Relaxed surfaces of Ti3Ga3C (Fd-3m)

Miller indices refer to the conventional cell with roughly a = 11.6 Å. A slab's termination, or an adsorbate's site, needn't be the most stable one. Unless it was free, the lattice is the bulk crystal's, which may come from another functional.

A (111) slab (8 C, 24 Ga and 24 Ti atoms), relaxed in r2SCAN with the first 21 atoms held:
56
Lattice="8.2181 0 0 -4.109 7.117 0 0 0 27.1099" pbc="T T F"
Ti 2.055 1.825 11.092
Ti 0.553 4.425 11.092
Ti 3.556 4.425 11.092
Ga -2.055 4.188 12.605
Ga -3.564 6.802 12.605
Ga -0.545 6.802 12.605
Ti -0.553 2.053 12.77
Ti 4.662 2.053 12.77
Ti 2.055 6.569 12.77
Ga 2.055 3.559 13.05
Ga 2.055 1.186 14.06
C 6.164 1.186 14.06
Ga 0 4.745 14.06
Ga 4.109 4.745 14.06
Ga -2.055 5.931 15.07
Ti 4.662 0.319 15.35
Ti 7.665 0.319 15.35
Ti 6.164 2.92 15.35
Ga 0.545 2.687 15.515
Ga 3.564 2.687 15.515
Ga 2.055 5.302 15.515
Ga 4.25 0.081 7.28
Ga 8.077 0.081 7.28
Ga 6.164 3.396 7.28
Ga 6.164 1.186 8.347
Ga 2.055 0.451 8.479
Ga -0.637 5.112 8.479
Ga 4.746 5.112 8.479
Ti 0.444 2.629 8.76
Ti 3.665 2.629 8.76
Ti 2.055 5.418 8.76
C 2.055 3.559 9.643
Ti 4.643 0.308 10.347
Ti 7.684 0.308 10.347
Ti 6.164 2.942 10.347
Ga -2.055 5.931 10.642
C -0.077 2.328 10.731
C 4.186 2.328 10.731
C 2.055 6.02 10.731
Ti 2.055 0.577 17.031
Ti -0.528 5.049 17.031
Ti 4.637 5.049 17.031
C -2.055 3.567 17.378
Ga 2.055 3.559 17.436
C -4.101 7.113 17.378
C -0.008 7.113 17.378
Ti -0.595 2.029 17.833
Ti 4.704 2.029 17.833
Ti 2.055 6.618 17.833
Ti -2.055 4.222 19.324
Ti -3.534 6.785 19.324
Ti -0.575 6.785 19.324
Ga 2.055 1.963 19.528
Ga 0.672 4.356 19.528
Ga 3.437 4.356 19.528
Ga 6.164 1.186 19.82

A (331) slab (16 C, 48 Ga and 48 Ti atoms), relaxed in r2SCAN with the first 46 atoms held:
112
Lattice="8.2181 0 0 4.109 17.9108 0 0 0 25.519" pbc="T T F"
Ti 6.164 4.06 10.837
Ga 3.564 4.338 10.771
Ga 8.763 4.338 10.771
Ti 4.662 15.21 10.888
Ti 7.665 15.21 10.888
Ti 3.556 9.3 11.145
Ti 8.771 9.3 11.145
Ga 4.109 1.885 11.349
Ga 8.218 1.885 11.349
Ga 6.164 10.841 11.349
C 10.273 10.841 11.349
Ti 3.556 12.382 11.554
Ti 8.771 12.382 11.554
Ti 4.662 6.472 11.811
Ti 7.665 6.472 11.811
Ga 8.763 17.343 11.928
Ga 11.782 17.343 11.928
Ti 6.164 17.621 11.862
Ga 6.164 8.513 12.458
Ti 10.273 14.793 12.529
Ga 2.055 7.763 12.635
Ga 2.055 2.607 12.73
Ga 2.055 5.185 12.683
C 6.164 5.185 12.683
C 4.109 14.14 12.683
C 8.218 14.14 12.683
Ti 6.164 13.487 12.836
Ga 6.164 1.857 12.907
Ga 4.654 10.937 13.438
Ga 7.673 10.937 13.438
Ti 10.273 10.659 13.503
Ti 4.662 3.898 13.554
Ti 7.665 3.898 13.554
Ti 4.662 15.899 13.811
Ti 7.665 15.899 13.811
Ga 4.109 8.484 14.016
Ga 8.218 8.484 14.016
C 6.164 17.44 14.016
Ga 10.273 17.44 14.016
Ti 0.553 1.07 14.221
Ti 3.556 1.07 14.221
Ti 6.164 6.309 14.528
Ti 3.556 13.071 14.477
Ti 8.771 13.071 14.477
Ga 3.564 6.031 14.594
Ga 8.763 6.031 14.594
Ga 6.163 7.289 7.319
Ga 6.164 9.655 7.374
Ga 2.055 6.534 7.452
Ga 8.933 15.674 7.843
Ga 11.612 15.674 7.842
Ti 3.665 8.492 8.315
Ti 8.663 8.492 8.315
Ti 6.164 15.321 8.367
Ga 2.055 4.298 8.527
C 6.164 4.16 8.608
Ga 4.108 13.322 8.637
Ga 8.219 13.322 8.637
Ga 2.054 1.759 8.682
Ti 4.583 2.851 8.707
Ti 7.744 2.852 8.706
Ga 6.164 0.789 8.895
Ti 4.661 5.732 8.86
Ti 7.667 5.732 8.86
Ga 4.739 10.883 9.008
Ga 7.588 10.883 9.008
Ti 10.272 11.051 9.308
Ti 4.573 17.709 9.34
Ti 7.754 17.71 9.34
C 10.273 9.014 9.466
Ti 6.164 8.158 9.913
C 4.184 7.454 10.027
C 8.143 7.454 10.027
Ga 10.273 13.913 9.977
C 6.164 16.509 10.015
Ga 6.163 13.142 10.13
Ga 10.272 16.45 10.075
Ti 2.054 6.941 10.207
Ti 2.054 3.555 15.19
Ga 10.273 15.146 15.215
C 4.104 2.846 15.315
C 8.223 2.846 15.315
Ga 6.163 9.212 15.332
C 10.273 11.805 15.349
Ga 6.164 11.829 15.377
Ga 6.164 14.383 15.402
Ti 6.164 2.185 15.537
Ga 2.054 8.412 15.529
Ti 6.164 17.182 16.05
Ti 3.594 10.516 16.263
Ti 8.733 10.515 16.263
Ga 8.859 17.536 16.292
Ga 11.687 17.536 16.292
Ti 4.714 4.559 16.506
Ti 7.612 4.559 16.506
Ti 4.645 7.616 16.728
Ti 7.682 7.617 16.728
Ga 4.111 15.069 16.719
Ga 8.216 15.069 16.719
C 6.163 6.114 16.767
Ga 2.055 6.191 17.006
Ti 10.272 12.933 16.983
Ti 0.589 1.939 17.057
Ti 3.52 1.939 17.057
Ga 4.788 12.668 17.506
Ga 7.54 12.668 17.506
C 4.151 9.251 17.845
C 8.176 9.251 17.844
Ti 6.163 10.029 17.76
Ga 2.055 3.852 17.923
Ga 6.164 2.819 18.004
Ti 2.055 8.891 18.045

A (110) slab (12 C, 36 Ga and 36 Ti atoms), relaxed in r2SCAN with the first 28 atoms held:
84
Lattice="8.2181 0 0 0 11.6221 0 0 0 25.5255" pbc="T T F"
Ga 0 0 11.459
Ga 4.109 0 11.459
Ti 6.164 2.235 11.459
Ga 0.545 2.52 11.459
Ga 3.564 2.52 11.459
Ti 2.055 5.14 11.459
C 0 5.811 11.459
C 4.109 5.811 11.459
Ti 6.164 6.482 11.459
Ga 4.654 9.102 11.459
Ga 7.673 9.102 11.459
Ti 2.055 9.387 11.459
Ga 2.055 0.385 12.969
Ti 4.662 4.358 12.961
Ti 7.665 4.358 12.961
Ti 0.553 7.264 12.961
Ti 3.556 7.264 12.961
Ga 6.164 11.237 12.969
Ga 2.055 2.906 13.514
C 6.164 2.906 13.514
C 2.055 8.717 13.514
Ga 6.164 8.717 13.514
Ti 4.662 1.453 14.066
Ti 7.665 1.453 14.066
Ga 2.055 5.426 14.058
Ga 6.164 6.196 14.058
Ti 0.553 10.169 14.066
Ti 3.556 10.169 14.066
Ga 0.678 3.298 7.109
Ga 3.431 3.298 7.109
Ga 4.787 8.324 7.109
Ga 7.54 8.324 7.109
Ga 0 5.811 7.326
Ga 4.109 5.811 7.326
Ti 2.055 0.698 7.429
Ti 6.164 10.924 7.429
C 0 0 7.538
C 4.109 0 7.538
Ti 6.164 3.698 7.546
Ti 2.055 7.924 7.546
Ti 4.622 1.495 8.804
Ti 7.705 1.495 8.804
Ga 2.055 5.402 8.763
Ga 6.164 6.22 8.763
Ti 0.513 10.127 8.804
Ti 3.596 10.127 8.804
Ga 2.055 2.921 9.379
C 6.164 2.962 9.393
C 2.055 8.66 9.393
Ga 6.164 8.701 9.379
Ga 2.055 0.341 9.965
Ti 4.661 4.393 9.983
Ti 7.666 4.393 9.983
Ti 0.552 7.229 9.983
Ti 3.557 7.229 9.983
Ga 6.164 11.281 9.965
Ti 6.164 3.626 15.505
Ti 2.055 7.996 15.505
C 0 0 15.587
C 4.109 0 15.587
Ti 2.055 0.628 15.556
Ga 0.627 3.296 15.613
Ga 3.482 3.296 15.613
Ga 4.736 8.326 15.613
Ga 7.591 8.326 15.613
Ti 6.164 10.995 15.556
Ga 0 5.811 15.652
Ga 4.109 5.811 15.652
Ti 4.702 1.453 17.084
Ti 7.625 1.453 17.084
Ti 0.593 10.169 17.084
Ti 3.516 10.169 17.084
C 6.164 2.982 17.635
C 2.055 8.64 17.635
Ga 2.055 2.831 17.804
Ga 6.164 8.792 17.804
Ti 4.584 4.297 17.909
Ti 7.743 4.297 17.909
Ti 0.475 7.325 17.909
Ti 3.634 7.325 17.909
Ga 2.055 0.416 18.253
Ga 6.164 11.206 18.253
Ga 2.055 5.283 18.366
Ga 6.164 6.34 18.366

A (211) slab (20 C, 60 Ga and 60 Ti atoms), relaxed in r2SCAN with the first 52 atoms held:
140
Lattice="8.2181 0 0 0 20.1301 0 0 0 26.5617" pbc="T T F"
Ti 4.662 1.29 11.228
Ti 7.665 1.29 11.228
Ga 4.654 8.165 11.223
Ga 7.673 8.165 11.223
Ti 4.662 16.388 11.228
Ti 7.665 16.388 11.228
Ti 2.055 2.968 11.456
Ti 2.055 8 11.456
Ga 2.055 14.875 11.465
Ga 2.055 0 12.095
C 6.164 0 12.095
Ga 6.164 5.7 12.095
C 2.055 10.065 12.095
Ga 6.164 10.065 12.095
Ga 6.164 14.43 12.095
Ga 2.055 5.255 12.724
Ti 2.055 12.13 12.733
Ti 2.055 17.162 12.733
Ti 4.662 3.742 12.962
Ti 7.665 3.742 12.962
Ga 4.654 11.965 12.966
Ga 7.673 11.965 12.966
Ti 4.662 18.84 12.962
Ti 7.665 18.84 12.962
Ga 0 6.71 13.281
Ga 4.109 6.71 13.281
C 0 16.775 13.281
C 4.109 16.775 13.281
Ga 0.545 1.455 13.595
Ga 3.564 1.455 13.595
Ti 0.553 9.678 13.6
Ti 3.556 9.678 13.6
Ti 0.553 14.71 13.6
Ti 3.556 14.71 13.6
Ti 6.164 1.29 13.829
Ga 6.164 8.165 13.838
Ti 6.164 16.388 13.829
Ga 2.055 3.355 14.467
C 6.164 3.355 14.467
Ga 2.055 7.72 14.467
C 2.055 13.42 14.467
Ga 6.164 13.42 14.467
Ga 2.055 19.12 14.467
Ti 6.164 5.42 15.106
Ti 6.164 10.452 15.106
Ga 6.164 18.675 15.096
Ga 0.545 5.255 15.339
Ga 3.564 5.255 15.339
Ti 0.553 12.13 15.334
Ti 3.556 12.13 15.334
Ti 0.553 17.162 15.334
Ti 3.556 17.162 15.334
Ga 2.055 12.884 7.198
Ga 6.164 3.484 7.533
Ga 4.681 5.435 7.868
Ga 7.646 5.435 7.868
Ga 2.055 18.709 7.952
Ti 2.055 5.579 8.128
Ga 0.361 14.65 8.15
Ga 3.748 14.65 8.15
Ti 2.055 10.297 8.181
Ti 4.448 11.986 8.335
Ti 7.879 11.986 8.335
C 4.152 9.972 8.514
C 8.175 9.972 8.514
Ti 4.513 17.255 8.491
Ti 7.814 17.255 8.491
Ga 4.292 20.005 8.496
Ga 8.036 20.005 8.496
Ga 6.164 1.486 8.932
Ti 0.504 7.976 8.867
Ti 3.605 7.976 8.867
Ti 0.452 2.986 8.964
Ti 3.657 2.986 8.964
Ti 6.164 9.619 9.209
Ti 6.164 14.678 9.315
Ga 2.055 0.893 9.522
C 2.055 4.134 9.521
Ga 6.164 6.726 9.558
Ga 2.055 16.558 9.621
C 6.164 16.78 9.637
C 2.055 6.826 9.71
Ga 2.055 12.415 9.701
Ga 6.164 12.005 10.257
Ti 6.164 3.768 10.397
Ti 6.164 18.832 10.369
Ti 0.579 5.39 10.586
Ti 3.53 5.39 10.586
Ga 0.611 18.667 10.573
Ga 3.498 18.667 10.573
Ti 0.544 10.466 10.65
Ti 3.565 10.466 10.65
Ga 0.019 13.479 10.832
Ga 4.09 13.479 10.832
C 4.177 3.314 10.938
C 8.15 3.314 10.938
C 0.014 10.06 15.643
C 4.095 10.06 15.643
Ga 4.151 20.114 15.703
Ga 8.176 20.114 15.703
Ti 4.687 2.91 15.927
Ti 7.64 2.91 15.927
Ti 4.621 7.991 15.949
Ti 7.706 7.991 15.949
Ga 4.688 14.868 15.977
Ga 7.639 14.868 15.977
Ga 2.055 1.495 16.131
Ti 2.055 14.734 16.145
Ti 2.055 9.729 16.185
Ga 2.055 6.79 16.799
Ga 6.164 16.867 16.803
C 6.164 6.709 16.875
C 2.055 16.822 16.872
Ga 6.164 12.338 17.097
Ga 6.164 0.844 17.312
Ti 2.055 3.833 17.457
Ti 2.055 18.96 17.518
Ti 4.447 10.385 17.632
Ti 7.881 10.385 17.632
Ti 4.595 5.473 17.704
Ti 7.732 5.473 17.704
Ga 2.055 11.884 17.669
Ga 0.089 13.427 18.003
Ga 4.02 13.427 18.003
Ga 4.716 18.803 18.029
Ga 7.611 18.803 18.029
C 0.025 3.455 18.065
C 4.084 3.455 18.065
Ti 0.464 16.29 18.114
Ti 3.645 16.29 18.114
Ti 0.486 1.394 18.189
Ti 3.623 1.394 18.189
Ti 6.164 3.219 18.317
Ti 6.164 8.217 18.257
Ga 0.621 8.085 18.63
Ga 3.488 8.085 18.63
Ga 6.164 14.891 18.604
C 2.055 0.381 18.757
Ga 2.055 5.992 19.212
Ga 2.055 14.486 19.186

A (111) slab (24 C, 72 Ga and 72 Ti atoms), relaxed in r2SCAN with the first 54 atoms held:
168
Lattice="14.2341 0 0 7.117 12.3271 0 0 0 28.12" pbc="T T F"
Ga 6.802 0.545 12.605
Ga 4.188 2.055 12.605
Ga 6.802 3.564 12.605
Ga 13.919 4.654 12.605
Ga 11.305 6.164 12.605
Ga 13.919 7.673 12.605
Ga 6.802 8.763 12.605
Ga 18.422 10.273 12.605
Ga 6.802 11.782 12.605
Ti 2.053 0.553 12.77
Ti 13.686 2.055 12.77
Ti 2.053 3.556 12.77
Ti 9.17 4.662 12.77
Ti 6.569 6.164 12.77
Ti 9.17 7.665 12.77
Ti 16.287 8.771 12.77
Ti 13.686 10.273 12.77
Ti 16.287 11.774 12.77
Ga 10.676 2.055 13.05
Ga 3.559 6.164 13.05
Ga 10.676 10.273 13.05
Ga 4.745 0 14.06
Ga 11.862 0 14.06
C 1.186 2.055 14.06
Ga 8.303 2.055 14.06
Ga 4.745 4.109 14.06
Ga 11.862 4.109 14.06
C 8.303 6.164 14.06
Ga 15.42 6.164 14.06
Ga 4.745 8.218 14.06
Ga 11.862 8.218 14.06
Ga 8.303 10.273 14.06
C 15.42 10.273 14.06
Ga 5.931 2.055 15.07
Ga 13.048 6.164 15.07
Ga 5.931 10.273 15.07
Ti 0.319 0.553 15.35
Ti 2.92 2.055 15.35
Ti 14.553 3.556 15.35
Ti 7.436 4.662 15.35
Ti 10.037 6.164 15.35
Ti 7.436 7.665 15.35
Ti 14.553 8.771 15.35
Ti 17.154 10.273 15.35
Ti 14.553 11.774 15.35
Ga 9.804 0.545 15.515
Ga 12.419 2.055 15.515
Ga 9.804 3.564 15.515
Ga 2.687 4.654 15.515
Ga 5.302 6.164 15.515
Ga 16.921 7.673 15.515
Ga 9.804 8.763 15.515
Ga 12.419 10.273 15.515
Ga 9.804 11.782 15.515
Ga 3.341 2.121 7.279
Ga 7.284 8.063 7.279
Ga 14.271 0.23 7.421
Ga 7.298 4.256 7.421
Ga 17.585 10.26 7.478
Ga 14.327 12.141 7.478
Ga 15.308 10.077 8.249
Ga 15.367 2.201 8.263
Ga 8.457 6.19 8.263
Ga 5.055 0.665 8.423
Ga 5.128 3.462 8.446
Ga 5.165 8.819 8.423
Ga 7.551 10.281 8.446
Ga 7.673 2.048 8.517
Ga 14.606 6.126 8.522
Ga 12.236 7.494 8.522
Ga 19.288 11.778 8.517
Ga 12.251 4.783 8.629
Ti 9.705 0.374 8.705
Ti 12.58 2.078 8.743
Ti 9.743 3.716 8.743
Ti 16.863 4.579 8.738
Ti 5.434 6.145 8.74
Ti 16.866 7.734 8.732
Ti 9.768 8.675 8.738
Ti 12.499 10.255 8.732
Ti 9.721 11.888 8.74
C 3.565 6.156 9.595
C 10.666 10.275 9.595
Ti 2.921 2.063 10.334
Ti 14.54 3.577 10.333
Ti 10.062 6.163 10.333
Ti 7.443 7.67 10.334
Ti 14.523 8.718 10.333
Ti 14.557 0.601 10.354
Ti 7.476 4.689 10.354
Ti 17.108 10.263 10.356
Ti 14.569 11.729 10.356
Ga 5.935 2.044 10.615
Ga 20.154 10.271 10.615
C 2.324 0.08 10.714
C 13.036 2.061 10.717
C 2.335 4.043 10.725
C 9.501 4.102 10.717
C 6.024 6.162 10.714
Ga 13.06 6.184 10.676
C 9.451 8.153 10.725
C 16.564 8.275 10.714
C 13.119 10.264 10.714
C 16.601 12.317 10.69
Ti 4.422 4.683 11.031
Ti 16.1 6.162 11.043
Ti 4.418 7.634 11.021
Ti 11.52 8.806 11.043
Ti 8.962 10.281 11.031
Ti 11.52 11.752 11.021
Ti 11.538 0.536 11.066
Ti 8.929 2.043 11.066
Ti 11.557 3.582 11.102
Ti 7.673 2.042 17.031
Ti 5.009 3.631 16.985
Ti 12.176 4.653 17.025
Ti 7.757 10.262 16.985
Ti 19.284 11.775 17.031
Ti 5.089 0.588 17.063
Ti 14.734 6.161 17.081
Ti 12.203 7.623 17.081
Ti 19.316 8.81 17.063
C 7.118 0.014 17.429
C 3.559 2.078 17.38
C 14.25 4.029 17.37
C 7.079 4.106 17.359
C 10.598 6.138 17.37
C 7.137 8.231 17.38
C 14.268 8.276 17.414
C 17.804 10.28 17.429
C 7.134 12.292 17.359
Ga 10.651 2.012 17.466
Ga 17.755 6.222 17.462
Ga 10.745 10.269 17.462
Ti 16.258 11.724 17.747
Ti 13.715 2.007 17.842
Ti 9.114 4.663 17.842
Ti 16.284 8.788 17.763
Ti 13.703 10.278 17.763
Ti 2.054 0.577 17.863
Ti 16.255 3.526 17.859
Ti 6.59 6.177 17.863
Ti 9.161 7.622 17.859
C 13.037 6.145 18.477
Ti 4.15 2.226 19.326
Ti 6.647 3.563 19.269
Ti 13.887 4.546 19.339
Ti 11.228 6.081 19.339
Ti 6.97 8.816 19.326
Ti 6.879 11.647 19.269
Ti 6.88 0.434 19.434
Ti 13.957 7.737 19.402
Ti 18.287 10.284 19.434
Ga 11.672 0.664 19.539
Ga 8.972 2.222 19.539
Ga 4.379 4.88 19.523
Ga 4.547 7.585 19.52
Ga 9.154 10.341 19.523
Ga 11.412 11.84 19.52
Ga 11.437 3.374 19.552
Ga 16.155 5.976 19.618
Ga 11.332 8.761 19.618
Ga 1.17 2.019 19.821
Ga 8.281 6.132 19.821
Ga 15.414 10.262 19.903
Ga 16.603 12.322 20.542
Ga 16.635 8.251 20.585
Ga 13.062 10.314 20.585
